Relaxed structures: YRhAl4Ge2

In YRhAl4Ge2, one Rh atom in 4 was replaced by Co or Ni. All runs used one cell of 32 atoms, in which the atoms and the lattice relaxed.

YRhAl4Ge2 (R-3m), relaxed in LDA (VASP):
{"group": "R-3m", "cell": {"a": 4.064, "c": 31.103}, "sites": [["Al", "6c", 0, 0, 0.1929], ["Al", "6c", 0, 0, 0.4199], ["Ge", "6c", 0, 0, 0.2791], ["Rh", "3b", 0, 0, 0.5], ["Y", "3a", 0, 0, 0]]}

YRhAl4Ge2 (R-3m), relaxed in r2SCAN+rVV10 (our DFT code):
{"group": "R-3m", "cell": {"a": 4.086, "c": 31.54}, "sites": [["Al", "6c", 0, 0, 0.193], ["Al", "6c", 0, 0, 0.4205], ["Ge", "6c", 0, 0, 0.278], ["Rh", "3b", 0, 0, 0.5], ["Y", "3a", 0, 0, 0]]}

YRhAl4Ge2 (R-3m), relaxed in HSE06 (our DFT code):
{"group": "R-3m", "cell": {"a": 4.087, "c": 31.651}, "sites": [["Al", "6c", 0, 0, 0.1931], ["Al", "6c", 0, 0, 0.4207], ["Ge", "6c", 0, 0, 0.278], ["Rh", "3b", 0, 0, 0.5], ["Y", "3a", 0, 0, 0]]}

YRhAl4Ge2 (R-3m), relaxed in HSE12s (our DFT code):
{"group": "R-3m", "cell": {"a": 4.084, "c": 31.634}, "sites": [["Al", "6c", 0, 0, 0.1929], ["Al", "6c", 0, 0, 0.4209], ["Ge", "6c", 0, 0, 0.2777], ["Rh", "3b", 0, 0, 0.5], ["Y", "3a", 0, 0, 0]]}

Co substituting for Rh in YRhAl4Ge2 (R-3m), 1 in 4, relaxed in r2SCAN (our DFT code):
{"group": "R-3m", "cell": {"a": 8.167, "c": 31.459}, "sites": [["Al", "6c", 0, 0, 0.0766], ["Al", "6c", 0, 0, 0.3075], ["Al", "18h", 0.0003, 0.5002, 0.0794], ["Al", "18h", 0.0089, 0.5045, 0.6918], ["Co", "3a", 0, 0, 0], ["Ge", "6c", 0, 0, 0.222], ["Ge", "18h", 0.0013, 0.5007, 0.7774], ["Rh", "9e", 0, 0.5, 0], ["Y", "3b", 0, 0, 0.5], ["Y", "9d", 0, 0.5, 0.5]]}

Co substituting for Rh in YRhAl4Ge2 (R-3m), 1 in 4, relaxed in PBEsol (our DFT code):
{"group": "R-3m", "cell": {"a": 8.147, "c": 31.175}, "sites": [["Al", "6c", 0, 0, 0.0772], ["Al", "6c", 0, 0, 0.3075], ["Al", "18h", 0.0004, 0.5002, 0.08], ["Al", "18h", 0.0088, 0.5044, 0.6918], ["Co", "3a", 0, 0, 0], ["Ge", "6c", 0, 0, 0.221], ["Ge", "18h", 0.0015, 0.5007, 0.7784], ["Rh", "9e", 0, 0.5, 0], ["Y", "3b", 0, 0, 0.5], ["Y", "9d", 0, 0.5, 0.5]]}

Co substituting for Rh in YRhAl4Ge2 (R-3m), 1 in 4, relaxed in LDA (VASP):
{"group": "R-3m", "cell": {"a": 8.104, "c": 30.951}, "sites": [["Al", "6c", 0, 0, 0.1924], ["Al", "6c", 0, 0, 0.4229], ["Al", "18h", 0.0005, 0.5002, 0.5801], ["Al", "18h", 0.0093, 0.5046, 0.1917], ["Co", "3b", 0, 0, 0.5], ["Ge", "6c", 0, 0, 0.2793], ["Ge", "18h", 0.0016, 0.5008, 0.2787], ["Rh", "9d", 0, 0.5, 0.5], ["Y", "3a", 0, 0, 0], ["Y", "9e", 0, 0.5, 0]]}

Co substituting for Rh in YRhAl4Ge2 (R-3m), 1 in 4, relaxed in r2SCAN+rVV10 (our DFT code):
{"group": "R-3m", "cell": {"a": 8.15, "c": 31.382}, "sites": [["Al", "6c", 0, 0, 0.1926], ["Al", "6c", 0, 0, 0.4233], ["Al", "18h", 0.0004, 0.5002, 0.5795], ["Al", "18h", 0.009, 0.5045, 0.1919], ["Co", "3b", 0, 0, 0.5], ["Ge", "6c", 0, 0, 0.2782], ["Ge", "18h", 0.0014, 0.5007, 0.2776], ["Rh", "9d", 0, 0.5, 0.5], ["Y", "3a", 0, 0, 0], ["Y", "9e", 0, 0.5, 0]]}

Co substituting for Rh in YRhAl4Ge2 (R-3m), 1 in 4, relaxed in HSE06 (our DFT code):
{"group": "R-3m", "cell": {"a": 8.15, "c": 31.499}, "sites": [["Al", "6c", 0, 0, 0.0765], ["Al", "6c", 0, 0, 0.3073], ["Al", "18h", 0.0005, 0.5002, 0.0793], ["Al", "18h", 0.0092, 0.5046, 0.692], ["Co", "3a", 0, 0, 0], ["Ge", "6c", 0, 0, 0.2219], ["Ge", "18h", 0.0015, 0.5007, 0.7775], ["Rh", "9e", 0, 0.5, 0], ["Y", "3b", 0, 0, 0.5], ["Y", "9d", 0, 0.5, 0.5]]}

Co substituting for Rh in YRhAl4Ge2 (R-3m), 1 in 4, relaxed in HSE12s (our DFT code):
{"group": "R-3m", "cell": {"a": 8.144, "c": 31.476}, "sites": [["Al", "6c", 0, 0, 0.0762], ["Al", "6c", 0, 0, 0.3075], ["Al", "18h", 0.0006, 0.5003, 0.0791], ["Al", "18h", 0.0093, 0.5047, 0.6918], ["Co", "3a", 0, 0, 0], ["Ge", "6c", 0, 0, 0.2221], ["Ge", "18h", 0.0015, 0.5008, 0.7773], ["Rh", "9e", 0, 0.5, 0], ["Y", "3b", 0, 0, 0.5], ["Y", "9d", 0, 0.5, 0.5]]}

Ni substituting for Rh in YRhAl4Ge2 (R-3m), 1 in 4, relaxed in r2SCAN (our DFT code):
{"group": "R-3m", "cell": {"a": 8.181, "c": 31.421}, "sites": [["Al", "6c", 0, 0, 0.0773], ["Al", "6c", 0, 0, 0.3076], ["Al", "18h", 0.0002, 0.5001, 0.0793], ["Al", "18h", 0.0045, 0.5022, 0.6916], ["Ge", "6c", 0, 0, 0.2221], ["Ge", "18h", 0.0016, 0.5008, 0.7773], ["Ni", "3a", 0, 0, 0], ["Rh", "9e", 0, 0.5, 0], ["Y", "3b", 0, 0, 0.5], ["Y", "9d", 0, 0.5, 0.5]]}

Ni substituting for Rh in YRhAl4Ge2 (R-3m), 1 in 4, relaxed in PBEsol (our DFT code):
{"group": "R-3m", "cell": {"a": 8.159, "c": 31.137}, "sites": [["Al", "6c", 0, 0, 0.0779], ["Al", "6c", 0, 0, 0.3074], ["Al", "18h", 0.0001, 0.5001, 0.0799], ["Al", "18h", 0.0046, 0.5023, 0.6917], ["Ge", "6c", 0, 0, 0.2211], ["Ge", "18h", 0.0016, 0.5008, 0.7782], ["Ni", "3a", 0, 0, 0], ["Rh", "9e", 0, 0.5, 0], ["Y", "3b", 0, 0, 0.5], ["Y", "9d", 0, 0.5, 0.5]]}

Ni substituting for Rh in YRhAl4Ge2 (R-3m), 1 in 4, relaxed in LDA (VASP):
{"group": "R-3m", "cell": {"a": 8.116, "c": 30.918}, "sites": [["Al", "6c", 0, 0, 0.1925], ["Al", "6c", 0, 0, 0.4221], ["Al", "18h", 0.0002, 0.5001, 0.58], ["Al", "18h", 0.005, 0.5025, 0.1916], ["Ge", "6c", 0, 0, 0.2792], ["Ge", "18h", 0.0017, 0.5008, 0.2785], ["Ni", "3b", 0, 0, 0.5], ["Rh", "9d", 0, 0.5, 0.5], ["Y", "3a", 0, 0, 0], ["Y", "9e", 0, 0.5, 0]]}

Ni substituting for Rh in YRhAl4Ge2 (R-3m), 1 in 4, relaxed in r2SCAN+rVV10 (our DFT code):
{"group": "R-3m", "cell": {"a": 8.164, "c": 31.341}, "sites": [["Al", "6c", 0, 0, 0.1925], ["Al", "6c", 0, 0, 0.4225], ["Al", "18h", 0.0002, 0.5001, 0.5794], ["Al", "18h", 0.0046, 0.5023, 0.1917], ["Ge", "6c", 0, 0, 0.2781], ["Ge", "18h", 0.0016, 0.5008, 0.2774], ["Ni", "3b", 0, 0, 0.5], ["Rh", "9d", 0, 0.5, 0.5], ["Y", "3a", 0, 0, 0], ["Y", "9e", 0, 0.5, 0]]}

Ni substituting for Rh in YRhAl4Ge2 (R-3m), 1 in 4, relaxed in HSE06 (our DFT code):
{"group": "R-3m", "cell": {"a": 8.17, "c": 31.446}, "sites": [["Al", "6c", 0, 0, 0.1926], ["Al", "6c", 0, 0, 0.4226], ["Al", "18h", 0.0002, 0.5001, 0.5792], ["Al", "18h", 0.0037, 0.5018, 0.1917], ["Ge", "6c", 0, 0, 0.278], ["Ge", "18h", 0.0016, 0.5008, 0.2774], ["Ni", "3b", 0, 0, 0.5], ["Rh", "9d", 0, 0.5, 0.5], ["Y", "3a", 0, 0, 0], ["Y", "9e", 0, 0.5, 0]]}

Ni substituting for Rh in YRhAl4Ge2 (R-3m), 1 in 4, relaxed in HSE12s (our DFT code):
{"group": "R-3m", "cell": {"a": 8.164, "c": 31.433}, "sites": [["Al", "6c", 0, 0, 0.1925], ["Al", "6c", 0, 0, 0.4228], ["Al", "18h", 0.0001, 0.5001, 0.579], ["Al", "18h", 0.0034, 0.5017, 0.1916], ["Ge", "6c", 0, 0, 0.2778], ["Ge", "18h", 0.0016, 0.5008, 0.2772], ["Ni", "3b", 0, 0, 0.5], ["Rh", "9d", 0, 0.5, 0.5], ["Y", "3a", 0, 0, 0], ["Y", "9e", 0, 0.5, 0]]}
